Relaxed structures from a DFT study of interstitial H in amorphous In-Ga-Zn oxide (In:Ga:Zn = 2:1:3)

They can include metastable forms and reference structures, such as a clean host or a free molecule. Learned potentials proposed many of the starting structures, and made any amorphous part.

A periodic cell (Ga12HIn24O90Zn36, charge +1), relaxed in r2SCAN:
163
Lattice="12.6884 0 0 0 12.6884 0 0 0 12.6884" pbc="T T T"
O 4.376 5.467 0.039
Ga 6.146 6.041 0.086
Zn 8.877 10.305 0.133
O 1.382 1.81 0.284
In 6.054 2.332 0.566
Ga 1.187 3.614 0.596
O 12.218 12.227 0.56
O 6.957 0.269 0.667
O 2.171 9.432 0.748
O 4.143 11.957 0.71
O 12.045 3.839 0.762
O 12.07 9.626 0.815
O 5.593 7.849 0.925
Zn 11.03 5.474 1.024
O 8.791 8.413 1.041
Zn 8.226 4.32 1.118
In 0.595 7.978 1.38
Zn 3.852 8.409 1.463
O 9.509 11.528 1.541
In 8.809 0.864 1.616
Ga 3.458 5.471 1.642
In 5.972 11.274 1.637
O 7.11 5.873 1.714
O 10.817 1.507 1.755
O 4.421 2.443 1.763
Ga 11.293 11.058 1.821
Zn 2.875 10.905 1.941
In 0.461 0.82 1.98
O 2.216 4.189 2.005
O 2.554 7.05 2.01
Zn 3.821 0.707 2.087
O 7.524 2.587 2.056
O 11.65 6.861 2.142
Zn 7.116 8.4 2.083
O 9.731 4.458 2.231
Zn 10.182 8.202 2.349
O 4.372 9.859 2.659
O 2.233 12.559 2.807
O 7.211 10.181 2.908
In 11.079 3.119 3.027
O 4.586 5.227 3.136
O 10.658 9.877 3.252
O 12.237 11.978 3.293
O 5.351 12.644 3.279
O 0.323 2.425 3.365
Ga 6.289 5.873 3.369
Zn 6.623 1.488 3.452
Zn 4.207 3.31 3.474
O 0.593 8.315 3.615
O 8.255 0.42 3.694
Zn 1.39 4.022 3.76
In 8.885 11.036 3.836
Zn 9.211 5.319 3.856
Zn 2.229 7.234 4.032
O 9.699 7.216 4.049
O 6.528 7.649 3.98
Zn 5.032 8.949 4.267
In 11.855 6.78 4.393
In 12.574 10.121 4.385
O 11.03 4.76 4.495
O 1.094 5.731 4.535
O 7.456 5.142 4.605
O 5.607 2.553 4.688
Zn 11.629 0.507 4.791
O 2.71 2.943 4.841
Zn 2.159 12.432 4.822
O 10.556 2.188 4.982
O 1.792 10.573 5.102
O 3.67 7.712 5.2
In 8.21 7.836 5.342
In 5.353 11.993 5.255
O 10.097 12.129 5.397
Zn 8.905 1.054 5.484
Zn 6.867 3.703 5.699
O 8.393 9.868 5.662
O 0.62 0.651 5.845
O 4.931 10.084 5.842
O 3.66 0.303 6.005
Ga 11.136 3.668 5.976
O 11.445 9.358 5.954
Ga 1.364 2.334 6.054
In 4.266 2.436 6.324
Zn 0.882 5.641 6.534
O 11.919 6.632 6.522
In 2.944 9.605 6.527
O 7.944 2.342 6.638
O 0.185 3.621 6.578
Zn 10.118 10.581 6.568
O 6.943 12.286 6.555
O 5.194 4.354 6.737
In 4.209 6.507 6.823
O 8.615 7.069 7.185
O 1.377 8.237 7.254
Zn 7.47 10.576 7.302
O 2.533 5.465 7.42
O 2.509 2.288 7.522
O 10.361 4.314 7.5
Ga 12.408 8.992 7.468
Zn 12.521 12.678 7.638
Zn 6.855 1.028 7.863
O 0.111 10.761 7.94
Zn 8.728 3.484 8.024
O 11.093 1.248 8.06
In 10.523 6.476 8.064
O 3.813 8.286 8.083
O 5.037 1.581 8.163
O 9.309 11.161 8.233
In 3.204 0.34 8.316
O 5.689 6.398 8.344
O 3.123 10.92 8.339
Zn 2.318 3.974 8.632
Ga 5.564 4.589 8.563
Zn 9.577 0.376 8.747
O 6.853 9.372 8.702
O 11.399 8.276 8.842
In 7.408 7.345 8.918
Ga 2.194 7.778 8.88
O 1.165 0.154 9.091
O 7.145 3.911 9.059
In 11.662 2.996 9.158
In 4.852 9.9 9.176
O 7.917 0.915 9.506
Ga 1.124 10.968 9.543
O 0.949 3.196 9.725
O 4.151 4.107 9.684
O 11.806 5.272 9.822
O 9.163 6.593 9.791
O 9.668 3.305 9.876
Zn 9.53 10.391 9.904
Zn 4.72 2.251 10.034
O 2.077 6.336 9.986
O 1.382 9.048 10.023
O 5.321 11.687 10.229
O 3.281 1.077 10.451
In 7.801 2.854 10.744
Zn 10.05 5.02 10.655
O 12.171 10.838 10.701
In 1.254 1.432 10.842
In 11.924 8.747 10.832
Ga 0.538 5.772 10.905
O 4.352 8.843 10.904
O 11.787 1.475 11.019
Zn 3.371 5.274 11.083
In 7.046 12.325 11.218
O 6.075 1.716 11.272
O 9.827 9.138 11.273
O 2.088 11.316 11.252
O 9.251 11.871 11.274
O 6.872 7.114 11.356
Zn 2.692 9.402 11.523
Zn 3.871 12.183 11.487
Zn 11.184 12.347 11.459
H 9.251 1.034 11.735
In 8.893 7.373 11.878
Zn 5.945 8.857 11.923
O 1.671 4.779 11.982
O 12.627 7.177 12.018
O 9.114 1.857 12.256
O 6.937 4.156 12.314
O 9.607 5.519 12.425
O 6.929 10.42 12.435
Zn 0.658 10.839 12.504
Zn 11.124 2.316 12.631

A periodic cell (Ga12HIn24O90Zn36, charge +1), relaxed in HSE06:
163
Lattice="12.6884 0 0 0 12.6884 0 0 0 12.6884" pbc="T T T"
O 4.37 5.486 0.046
Ga 6.144 6.046 0.086
Zn 8.855 10.197 0.233
O 1.402 1.826 0.292
O 6.974 0.261 0.634
In 6.055 2.334 0.568
Ga 1.187 3.623 0.603
O 12.29 12.234 0.582
O 2.179 9.423 0.745
O 4.178 11.941 0.713
O 12.052 3.843 0.794
O 5.602 7.861 0.904
O 12.091 9.631 0.873
Zn 11.014 5.47 1.029
O 8.802 8.339 1.048
Zn 8.211 4.318 1.129
In 0.599 7.981 1.392
O 9.578 11.56 1.381
Zn 3.861 8.404 1.455
In 8.813 0.855 1.587
In 6.003 11.279 1.614
Ga 3.461 5.479 1.65
O 7.089 5.871 1.719
O 10.803 1.504 1.765
O 4.449 2.419 1.786
Ga 11.315 11.085 1.822
Zn 2.916 10.892 1.944
In 0.503 0.823 1.988
O 7.524 2.562 2.042
O 2.227 4.194 2.001
O 2.555 7.055 2.017
Zn 3.856 0.678 2.103
O 11.66 6.859 2.138
Zn 7.115 8.367 2.084
O 9.728 4.442 2.23
Zn 10.21 8.217 2.357
O 4.406 9.839 2.654
O 7.305 10.192 2.792
O 2.251 12.545 2.81
In 11.075 3.108 3.031
O 4.588 5.231 3.139
O 10.62 9.923 3.244
O 12.255 11.973 3.302
O 5.383 12.608 3.286
Zn 6.629 1.47 3.447
O 0.316 2.414 3.354
Ga 6.286 5.876 3.378
Zn 4.219 3.312 3.48
O 0.565 8.313 3.625
O 8.281 0.41 3.661
Zn 1.396 4.009 3.753
Zn 9.208 5.32 3.849
In 8.874 11.047 3.864
Zn 2.212 7.231 4.037
O 9.708 7.217 4.046
O 6.539 7.655 3.984
Zn 5 8.918 4.282
In 11.856 6.754 4.381
In 12.551 10.113 4.388
O 11.021 4.751 4.485
O 1.084 5.723 4.522
O 7.45 5.13 4.593
O 5.599 2.525 4.692
Zn 11.63 0.509 4.787
O 2.704 2.935 4.843
Zn 2.122 12.412 4.833
O 10.566 2.197 4.987
O 1.756 10.559 5.126
O 3.661 7.684 5.208
In 8.23 7.852 5.325
In 5.309 11.992 5.265
O 10.091 12.138 5.388
Zn 8.921 1.07 5.474
O 8.373 9.874 5.64
Zn 6.841 3.702 5.694
O 4.88 10.087 5.818
O 0.598 0.652 5.873
O 3.632 0.308 5.995
Ga 11.132 3.683 5.981
O 11.443 9.4 5.978
Ga 1.359 2.325 6.053
In 4.251 2.424 6.32
O 0.189 3.627 6.533
Zn 0.868 5.623 6.516
O 11.902 6.623 6.501
In 2.926 9.614 6.543
O 6.895 12.271 6.543
O 7.937 2.346 6.617
Zn 10.1 10.613 6.578
O 5.165 4.339 6.735
In 4.183 6.512 6.84
O 8.62 7.086 7.159
O 1.358 8.262 7.263
Zn 7.468 10.584 7.305
O 2.506 5.497 7.443
O 2.501 2.286 7.517
O 10.349 4.318 7.5
Ga 12.402 9.029 7.489
Zn 12.495 0.015 7.693
Zn 6.845 1.03 7.828
Zn 8.734 3.439 8.032
In 10.518 6.481 8.039
O 0.091 10.78 7.994
O 5.012 1.57 8.147
O 3.795 8.287 8.085
O 11.04 1.211 8.175
O 9.266 11.119 8.238
In 3.187 0.346 8.321
O 5.695 6.389 8.306
O 3.152 10.937 8.323
Ga 5.558 4.585 8.55
Zn 2.311 3.972 8.624
O 6.815 9.348 8.67
O 11.394 8.274 8.844
In 7.402 7.344 8.869
Ga 2.179 7.772 8.872
Zn 9.572 0.296 9.013
O 1.171 0.155 9.125
O 7.142 3.93 9.054
In 11.635 2.951 9.227
In 4.846 9.909 9.175
O 7.832 0.979 9.498
Ga 1.117 10.974 9.581
O 0.931 3.183 9.704
O 4.148 4.111 9.676
O 11.809 5.275 9.835
O 9.151 6.626 9.762
O 9.65 3.314 9.892
Zn 9.531 10.346 9.903
Zn 4.718 2.245 10.02
O 2.073 6.354 10.004
O 1.38 9.045 10.015
O 5.345 11.678 10.239
O 3.28 1.075 10.451
Zn 10.042 5.044 10.625
In 7.77 2.874 10.742
In 11.93 8.741 10.823
O 12.201 10.814 10.757
In 1.273 1.463 10.854
Ga 0.535 5.784 10.909
O 4.373 8.863 10.9
O 9.348 12.056 10.99
O 11.822 1.5 11.064
Zn 3.365 5.27 11.086
In 7.063 12.357 11.19
O 6.052 1.742 11.292
O 9.83 9.15 11.31
O 2.117 11.29 11.256
O 6.882 7.105 11.361
Zn 2.696 9.376 11.508
Zn 3.886 12.176 11.48
Zn 11.241 12.35 11.507
H 9.274 1.074 11.694
In 8.892 7.363 11.855
Zn 5.974 8.862 11.903
O 1.656 4.768 11.971
O 12.641 7.202 12.018
O 9.11 1.87 12.243
O 6.929 4.161 12.323
O 9.618 5.532 12.406
O 6.99 10.433 12.371
Zn 0.694 10.814 12.533
Zn 11.117 2.329 12.661

A periodic cell (Ga12HIn24O90Zn36, net moment 1 μB), relaxed in r2SCAN:
163
Lattice="12.6884 0 0 0 12.6884 0 0 0 12.6884" pbc="T T T"
O 4.367 5.579 0.052
Ga 6.191 6.007 0.074
Zn 8.964 10.232 0.164
H 5.68 10.289 0.167
O 1.574 1.802 0.392
O 6.989 0.114 0.586
In 6.047 2.332 0.564
Ga 1.194 3.63 0.613
O 12.304 12.225 0.572
O 12.063 3.811 0.748
O 4.057 12.119 0.706
O 2.222 9.481 0.756
O 5.642 7.911 0.917
O 12.126 9.634 0.868
Zn 8.309 4.164 0.966
Zn 11.045 5.443 1.046
O 8.798 8.409 1.053
Zn 3.236 1.058 1.448
In 0.635 7.985 1.38
O 9.585 11.562 1.371
In 8.807 0.885 1.502
Zn 3.898 8.482 1.455
O 4.364 2.53 1.675
Ga 3.482 5.506 1.665
O 7.154 5.854 1.7
O 10.846 1.485 1.774
Ga 11.322 11.065 1.812
In 5.824 11.439 1.818
In 0.322 0.86 2.031
O 2.193 4.265 2.009
O 2.606 7.109 2.037
Zn 2.861 11.009 1.983
O 7.43 2.537 2.095
O 11.673 6.856 2.132
Zn 7.13 8.432 2.102
O 9.713 4.431 2.219
Zn 10.214 8.212 2.343
O 4.331 9.928 2.717
O 7.26 10.257 2.777
O 2.18 12.669 2.76
In 11.033 3.098 3.064
O 4.61 5.214 3.14
O 10.626 9.908 3.237
Ga 6.311 5.886 3.331
O 12.196 11.985 3.339
O 5.377 0 3.416
O 0.306 2.481 3.386
Zn 4.249 3.256 3.446
Zn 6.659 1.461 3.518
O 8.349 0.428 3.639
O 0.584 8.328 3.63
Zn 1.407 4.041 3.772
Zn 9.194 5.341 3.8
In 8.884 11.054 3.854
O 9.71 7.228 4.032
Zn 2.233 7.262 4.046
O 6.525 7.685 3.951
Zn 5.011 8.951 4.295
In 11.859 6.769 4.383
In 12.571 10.136 4.397
O 11.004 4.764 4.494
O 1.106 5.752 4.535
O 7.464 5.226 4.63
O 5.632 2.595 4.703
O 2.726 2.946 4.829
Zn 2.177 12.484 4.767
Zn 11.611 0.486 4.881
O 10.565 2.184 5.026
O 1.812 10.612 5.075
O 3.685 7.711 5.209
In 8.211 7.81 5.338
In 5.33 12.004 5.337
Zn 8.901 1.042 5.504
O 10.079 12.115 5.462
O 8.376 9.853 5.62
Zn 6.891 3.756 5.698
O 0.63 0.658 5.869
O 4.929 10.08 5.877
O 3.635 0.327 6.033
Ga 11.142 3.692 5.986
O 11.451 9.396 5.979
Ga 1.379 2.341 6.054
In 4.283 2.473 6.322
Zn 0.899 5.652 6.53
O 11.925 6.62 6.502
In 2.933 9.637 6.539
O 6.98 12.309 6.542
O 7.952 2.378 6.612
O 0.203 3.64 6.554
Zn 10.089 10.567 6.638
O 5.225 4.381 6.765
In 4.248 6.517 6.839
O 8.647 7.067 7.182
O 1.396 8.242 7.23
Zn 7.487 10.587 7.282
O 2.55 5.501 7.421
O 2.532 2.329 7.518
O 10.369 4.309 7.515
Ga 12.434 9.012 7.477
Zn 12.533 12.67 7.69
Zn 6.895 1.059 7.84
O 0.182 10.761 7.966
O 5.061 1.597 8.149
Zn 8.762 3.421 8.062
In 10.558 6.46 8.07
O 3.829 8.293 8.081
O 11.083 1.166 8.173
In 3.227 0.374 8.315
O 3.155 10.941 8.343
O 9.236 11.031 8.297
O 5.71 6.399 8.379
Zn 2.352 4.009 8.639
Ga 5.623 4.589 8.595
O 6.839 9.33 8.612
O 11.498 8.217 8.841
In 7.439 7.339 8.916
Ga 2.214 7.755 8.859
O 1.217 0.173 9.112
Zn 9.666 0.202 9.063
O 7.192 3.899 9.113
In 11.696 2.938 9.198
In 4.887 9.906 9.169
O 7.913 0.98 9.468
Ga 1.218 10.977 9.562
O 0.989 3.19 9.701
O 4.183 4.115 9.692
O 11.843 5.271 9.835
O 9.192 6.593 9.788
O 9.73 3.291 9.889
Zn 4.792 2.265 10.028
O 2.11 6.32 9.979
O 1.467 9.04 10.016
Zn 9.097 10.261 10.041
O 5.376 11.716 10.184
O 3.331 1.119 10.474
Zn 10.088 5.014 10.653
In 7.888 2.81 10.803
In 11.995 8.791 10.802
O 12.336 10.865 10.77
In 1.318 1.464 10.86
Ga 0.568 5.785 10.913
O 4.45 8.859 10.92
O 9.443 12.061 10.95
O 11.893 1.536 11.108
Zn 3.405 5.274 11.098
In 7.161 12.368 11.115
O 2.211 11.304 11.242
O 6.106 1.705 11.294
O 9.976 9.1 11.313
O 6.91 7.144 11.374
Zn 3.964 12.176 11.439
Zn 2.77 9.388 11.523
O 7.53 10.216 11.518
Zn 11.264 12.373 11.481
In 8.944 7.382 11.872
Zn 6.084 8.922 11.925
O 1.691 4.732 11.952
O 0.029 7.215 12.018
O 6.842 4.202 12.29
O 9.647 5.529 12.419
O 9.021 2.344 12.541
Zn 0.757 10.845 12.526
Zn 10.962 2.391 12.592

A periodic cell (Ga12HIn24O90Zn36, net moment 1 μB), relaxed in HSE06:
163
Lattice="12.6884 0 0 0 12.6884 0 0 0 12.6884" pbc="T T T"
O 4.37 5.559 0.069
Ga 6.193 5.921 0.092
Zn 9.136 10.152 0.099
H 6.957 10.818 0.066
O 1.567 1.789 0.386
In 6.037 2.274 0.541
O 6.95 0.019 0.574
Ga 1.196 3.616 0.629
O 12.291 12.226 0.572
O 4.076 12.044 0.711
O 12.069 3.799 0.763
O 2.175 9.468 0.762
O 5.601 7.938 0.948
O 12.079 9.621 0.869
Zn 8.289 4.111 1.006
O 8.828 8.362 1.032
Zn 11.031 5.43 1.05
O 9.611 11.563 1.287
Zn 3.219 1.016 1.411
In 0.609 7.982 1.397
In 8.784 0.843 1.486
Zn 3.866 8.49 1.493
O 4.389 2.449 1.683
Ga 3.475 5.516 1.674
O 7.146 5.819 1.698
O 10.822 1.473 1.798
Ga 11.314 11.074 1.826
In 0.313 0.857 2.027
O 2.218 4.239 2.014
O 2.58 7.101 2.041
Zn 7.127 8.47 2.048
Zn 2.815 10.988 1.979
In 5.737 11.509 1.971
O 7.417 2.48 2.058
O 11.671 6.843 2.139
O 9.708 4.414 2.227
Zn 10.221 8.211 2.356
O 4.315 9.95 2.735
O 7.251 10.303 2.698
O 2.162 12.66 2.747
In 11.029 3.094 3.066
O 4.613 5.218 3.13
O 10.591 9.933 3.233
Ga 6.304 5.909 3.324
O 12.211 11.971 3.329
O 0.294 2.477 3.367
Zn 4.235 3.258 3.425
Zn 6.641 1.49 3.544
O 5.341 0.039 3.551
O 8.316 0.421 3.614
O 0.569 8.329 3.622
Zn 1.4 4.04 3.77
Zn 9.199 5.348 3.805
In 8.847 11.063 3.831
O 6.528 7.711 3.917
O 9.718 7.234 4.042
Zn 2.22 7.256 4.053
Zn 4.99 8.94 4.316
In 11.857 6.768 4.392
In 12.59 10.136 4.382
O 11.011 4.771 4.486
O 1.094 5.751 4.547
O 7.456 5.25 4.62
O 5.611 2.638 4.711
Zn 11.617 0.508 4.85
O 2.711 2.952 4.842
Zn 2.173 12.484 4.763
O 10.568 2.209 5.023
O 1.807 10.613 5.095
O 3.673 7.695 5.221
In 8.196 7.83 5.297
In 5.303 12.004 5.449
O 10.07 12.149 5.394
Zn 8.91 1.079 5.462
O 8.355 9.869 5.59
Zn 6.859 3.798 5.705
O 0.622 0.675 5.862
O 4.904 10.07 5.893
Ga 11.132 3.717 5.99
O 11.486 9.402 5.955
O 3.602 0.343 6.061
Ga 1.369 2.353 6.061
In 4.266 2.48 6.322
O 0.192 3.651 6.549
Zn 0.887 5.645 6.537
O 11.927 6.656 6.512
Zn 10.101 10.577 6.506
O 7.945 2.398 6.589
In 2.918 9.639 6.559
O 6.96 12.29 6.609
O 5.189 4.385 6.791
In 4.231 6.517 6.855
O 8.64 7.126 7.146
O 1.381 8.268 7.265
Zn 7.522 10.573 7.311
O 2.519 2.344 7.523
O 10.322 4.375 7.475
O 2.515 5.564 7.5
Ga 12.422 9.031 7.481
Zn 12.553 0.003 7.672
Zn 6.889 1.11 7.82
In 10.526 6.501 8.027
O 0.158 10.778 7.976
O 5.04 1.589 8.142
Zn 8.758 3.444 8.051
O 3.821 8.295 8.087
O 11.105 1.191 8.175
O 9.331 11.068 8.194
In 3.2 0.381 8.312
O 3.179 10.957 8.339
O 5.716 6.401 8.375
Ga 5.614 4.595 8.612
Zn 2.351 4.003 8.653
O 6.852 9.35 8.673
O 11.384 8.321 8.835
In 7.442 7.355 8.86
Ga 2.218 7.738 8.864
Zn 9.653 0.228 8.984
O 1.205 0.168 9.127
O 7.179 3.885 9.112
In 4.884 9.919 9.151
In 11.701 2.905 9.254
O 7.948 1.016 9.44
Ga 1.156 10.977 9.578
O 0.985 3.17 9.727
O 4.185 4.102 9.708
O 11.88 5.301 9.822
O 9.174 6.608 9.758
Zn 9.644 10.236 9.824
O 9.741 3.312 9.876
Zn 4.787 2.239 10.027
O 1.414 9.033 10.006
O 2.129 6.363 10.053
O 5.435 11.673 10.233
O 3.331 1.082 10.479
Zn 10.122 5.048 10.604
In 7.904 2.844 10.806
In 12.012 8.717 10.814
O 12.229 10.819 10.753
In 1.32 1.447 10.873
Ga 0.587 5.768 10.931
O 4.383 8.926 10.897
O 9.39 11.939 10.902
In 7.206 12.417 11.032
O 11.883 1.515 11.123
Zn 3.409 5.257 11.116
O 2.148 11.3 11.245
O 6.143 1.692 11.271
O 9.921 9.056 11.273
O 6.901 7.034 11.397
Zn 3.958 12.123 11.429
Zn 2.695 9.372 11.524
Zn 11.208 12.382 11.51
In 8.909 7.314 11.874
Zn 5.956 8.719 11.883
O 1.692 4.71 11.967
O 0.024 7.192 12.04
O 7.254 10.247 12.032
O 6.841 4.139 12.307
O 9.664 5.49 12.391
O 9.016 2.26 12.511
Zn 0.696 10.826 12.519
Zn 10.956 2.383 12.624

A periodic cell (Ga12HIn24O90Zn36, charge -1), relaxed in r2SCAN:
163
Lattice="12.6884 0 0 0 12.6884 0 0 0 12.6884" pbc="T T T"
O 4.367 5.532 0.043
Ga 6.186 6.019 0.092
Zn 8.941 10.248 0.126
O 1.56 1.818 0.397
H 5.686 10.254 0.354
O 7.009 0.138 0.566
In 6.045 2.322 0.561
Ga 1.188 3.643 0.615
O 12.315 12.223 0.579
O 4.002 12.199 0.711
O 12.059 3.825 0.753
O 2.224 9.494 0.75
O 12.131 9.634 0.875
Zn 8.303 4.156 0.967
Zn 11.038 5.456 1.048
O 5.628 7.811 0.956
O 8.769 8.435 1.058
In 0.643 7.99 1.381
O 9.58 11.553 1.358
In 8.814 0.883 1.491
Zn 3.223 1.109 1.463
Zn 3.916 8.5 1.459
O 4.367 2.575 1.675
Ga 3.49 5.513 1.659
O 7.176 5.79 1.704
O 10.854 1.484 1.773
Ga 11.314 11.06 1.807
In 5.821 11.411 1.757
In 0.325 0.86 2.04
O 2.183 4.287 2.007
O 2.602 7.112 2.026
Zn 2.882 11.045 1.983
O 7.434 2.529 2.094
O 11.663 6.873 2.131
Zn 7.082 8.491 2.09
O 9.72 4.428 2.216
Zn 10.189 8.219 2.341
O 2.173 0.006 2.789
O 4.27 9.911 2.765
O 7.229 10.262 2.871
In 11.037 3.1 3.062
O 4.607 5.232 3.149
O 10.624 9.909 3.24
Ga 6.318 5.893 3.318
O 12.185 11.986 3.34
O 0.309 2.489 3.391
O 5.382 12.672 3.373
Zn 6.661 1.437 3.499
Zn 4.271 3.275 3.453
O 8.368 0.429 3.639
O 0.585 8.331 3.633
Zn 1.416 4.047 3.772
Zn 9.189 5.343 3.789
In 8.88 11.048 3.873
O 9.705 7.229 4.035
Zn 2.239 7.265 4.032
O 6.524 7.678 3.962
Zn 5.013 8.946 4.296
In 11.854 6.774 4.378
In 12.565 10.138 4.396
O 11.001 4.767 4.492
O 1.104 5.759 4.531
O 7.464 5.221 4.628
O 5.643 2.576 4.697
O 2.733 2.95 4.827
Zn 2.179 12.482 4.775
Zn 11.612 0.485 4.885
O 10.57 2.187 5.027
O 1.79 10.619 5.107
O 3.676 7.71 5.215
In 8.201 7.806 5.344
In 5.339 11.983 5.291
Zn 8.904 1.04 5.501
O 10.085 12.114 5.475
O 8.397 9.842 5.644
Zn 6.897 3.747 5.688
O 0.628 0.663 5.873
O 4.932 10.077 5.883
O 3.653 0.313 6.024
Ga 1.382 2.345 6.049
Ga 11.145 3.697 5.984
O 11.456 9.393 5.985
In 4.291 2.452 6.314
O 0.206 3.644 6.548
Zn 0.9 5.666 6.527
O 11.917 6.613 6.499
In 2.938 9.626 6.535
O 6.978 12.305 6.519
O 7.957 2.373 6.611
Zn 10.095 10.562 6.652
O 5.23 4.364 6.754
In 4.249 6.512 6.835
O 8.635 7.063 7.191
O 1.394 8.235 7.238
Zn 7.486 10.588 7.282
O 2.557 5.477 7.394
O 2.539 2.315 7.509
O 10.368 4.309 7.513
Ga 12.439 9.015 7.484
Zn 12.536 12.675 7.695
Zn 6.899 1.043 7.831
O 0.173 10.763 7.979
O 5.066 1.587 8.145
Zn 8.763 3.413 8.063
In 10.546 6.466 8.067
O 3.828 8.283 8.075
O 11.085 1.175 8.174
In 3.238 0.362 8.319
O 3.145 10.932 8.341
O 9.237 11.032 8.302
O 5.715 6.387 8.365
Zn 2.359 4.002 8.624
Ga 5.627 4.578 8.582
O 6.804 9.312 8.563
O 11.508 8.21 8.844
In 7.427 7.345 8.94
Ga 2.22 7.762 8.87
O 1.222 0.175 9.112
Zn 9.677 0.204 9.077
O 7.191 3.886 9.108
In 11.694 2.946 9.203
In 4.883 9.899 9.177
O 7.91 0.971 9.463
Ga 1.227 10.978 9.567
O 0.993 3.189 9.681
O 4.183 4.111 9.675
O 11.837 5.261 9.84
O 9.193 6.597 9.786
O 9.725 3.295 9.89
Zn 4.797 2.265 10.021
O 2.109 6.305 9.961
O 1.471 9.038 10.023
Zn 9.108 10.269 10.053
O 5.355 11.721 10.177
O 3.332 1.126 10.466
Zn 10.074 5.02 10.657
In 7.884 2.803 10.809
In 12.01 8.789 10.808
O 12.353 10.865 10.78
In 1.326 1.476 10.858
Ga 0.569 5.779 10.907
O 4.447 8.824 10.902
O 9.481 12.091 10.947
O 11.908 1.552 11.109
Zn 3.409 5.267 11.09
In 7.159 12.344 11.108
O 2.224 11.304 11.234
O 6.1 1.696 11.285
O 10.007 9.09 11.325
O 6.912 7.132 11.373
O 7.569 10.21 11.419
Zn 2.797 9.399 11.53
Zn 3.971 12.19 11.462
Zn 11.288 12.379 11.49
O 1.688 4.715 11.934
In 8.93 7.4 11.878
Zn 6.063 8.958 11.947
O 0.048 7.208 12.02
O 6.839 4.188 12.278
O 9.649 5.55 12.42
O 9.037 2.356 12.541
Zn 0.777 10.844 12.535
Zn 10.97 2.4 12.593

A periodic cell (Ga12HIn24O90Zn36, charge -1), relaxed in HSE06:
163
Lattice="12.6884 0 0 0 12.6884 0 0 0 12.6884" pbc="T T T"
O 4.38 5.527 0.044
Ga 6.195 6.02 0.085
Zn 8.934 10.239 0.151
O 1.572 1.816 0.41
H 5.683 10.249 0.375
In 6.056 2.34 0.55
O 7.02 0.13 0.562
Ga 1.202 3.638 0.628
O 12.338 12.221 0.603
O 2.215 9.482 0.746
O 4.015 12.186 0.726
O 12.079 3.829 0.775
O 5.632 7.806 0.939
O 12.126 9.636 0.931
Zn 8.31 4.154 0.957
Zn 11.031 5.458 1.023
O 8.785 8.421 1.04
O 9.607 11.575 1.331
In 0.643 7.993 1.38
In 8.813 0.885 1.483
Zn 3.232 1.092 1.476
Zn 3.921 8.494 1.45
O 4.405 2.532 1.696
Ga 3.497 5.517 1.653
O 7.18 5.792 1.692
O 10.85 1.483 1.791
Ga 11.318 11.077 1.83
In 5.844 11.406 1.757
O 2.218 4.267 2.011
O 2.598 7.106 2.017
Zn 2.912 11.037 1.994
In 0.335 0.853 2.054
O 7.437 2.512 2.077
O 11.673 6.873 2.113
Zn 7.088 8.488 2.067
O 9.731 4.426 2.2
Zn 10.214 8.244 2.326
O 4.277 9.883 2.767
O 7.281 10.265 2.821
O 2.171 12.681 2.797
In 11.042 3.107 3.057
O 4.62 5.236 3.132
Ga 6.33 5.89 3.305
O 10.606 9.935 3.256
O 0.303 2.484 3.377
O 12.195 11.984 3.359
O 5.409 12.622 3.395
Zn 6.638 1.427 3.478
Zn 4.269 3.29 3.452
O 8.367 0.44 3.628
O 0.575 8.331 3.631
Zn 1.421 4.039 3.766
Zn 9.193 5.35 3.773
O 6.534 7.676 3.946
In 8.874 11.077 3.875
O 9.709 7.237 4.016
Zn 2.236 7.258 4.027
In 11.863 6.761 4.342
Zn 4.992 8.914 4.306
In 12.56 10.128 4.398
O 11.015 4.773 4.459
O 1.102 5.754 4.519
O 7.462 5.186 4.594
O 5.62 2.558 4.698
O 2.717 2.95 4.843
Zn 2.152 12.473 4.792
Zn 11.609 0.508 4.884
O 10.574 2.221 5.025
O 1.766 10.611 5.138
O 3.677 7.669 5.224
In 8.212 7.866 5.286
In 5.314 11.974 5.315
Zn 8.914 1.084 5.473
O 10.075 12.15 5.473
O 8.388 9.882 5.627
Zn 6.868 3.74 5.678
O 0.615 0.68 5.891
O 4.895 10.069 5.864
O 3.638 0.312 6.027
Ga 11.128 3.742 5.982
O 11.463 9.441 6.004
Ga 1.366 2.361 6.065
In 4.274 2.435 6.311
O 0.186 3.662 6.54
Zn 0.882 5.664 6.513
O 11.909 6.643 6.452
O 7.944 2.369 6.606
In 2.933 9.63 6.553
Zn 10.085 10.601 6.643
O 6.92 12.287 6.555
O 5.201 4.343 6.759
In 4.221 6.502 6.856
O 8.593 7.156 7.141
O 1.395 8.255 7.245
Zn 7.486 10.589 7.298
O 10.251 4.433 7.409
O 2.525 5.497 7.427
O 2.53 2.31 7.509
Ga 12.445 9.036 7.488
Zn 12.556 0.007 7.72
Zn 6.89 1.05 7.837
Zn 8.762 3.427 8.048
In 10.478 6.526 7.958
O 0.157 10.773 8.022
O 5.045 1.58 8.142
O 3.82 8.275 8.084
O 11.107 1.189 8.232
In 3.234 0.362 8.328
O 5.724 6.365 8.335
O 3.172 10.941 8.332
O 9.232 11.029 8.307
Zn 2.362 3.988 8.634
Ga 5.623 4.562 8.576
O 6.774 9.313 8.566
O 11.523 8.176 8.82
In 7.404 7.362 8.901
Ga 2.211 7.753 8.869
O 1.237 0.165 9.142
Zn 9.668 0.202 9.081
O 7.174 3.853 9.106
In 4.871 9.907 9.185
In 11.72 2.889 9.344
O 7.901 0.961 9.476
Ga 1.209 10.976 9.599
O 1.029 3.138 9.713
O 4.188 4.105 9.679
O 9.176 6.623 9.717
O 9.725 3.307 9.854
O 11.874 5.178 9.889
Zn 4.806 2.252 10.025
O 2.108 6.319 9.987
O 1.463 9.035 10.014
Zn 9.124 10.285 10.074
O 5.373 11.701 10.206
O 3.349 1.104 10.474
Zn 10.068 5.062 10.585
In 7.899 2.794 10.801
In 12.006 8.765 10.775
O 12.352 10.834 10.815
In 1.361 1.448 10.893
Ga 0.577 5.774 10.93
O 4.445 8.84 10.902
O 9.495 12.101 10.948
Zn 3.411 5.263 11.093
In 7.163 12.342 11.119
O 11.938 1.539 11.159
O 2.219 11.293 11.245
O 6.117 1.705 11.294
O 10.019 9.065 11.305
O 6.923 7.123 11.365
O 7.583 10.218 11.431
Zn 2.781 9.381 11.522
Zn 3.977 12.166 11.474
Zn 11.292 12.36 11.526
In 8.927 7.402 11.854
Zn 6.071 8.955 11.929
O 1.699 4.722 11.96
O 0.056 7.224 12.012
O 6.85 4.184 12.274
O 9.667 5.567 12.372
O 9.049 2.354 12.528
Zn 10.982 2.402 12.634
Zn 0.77 10.817 12.558
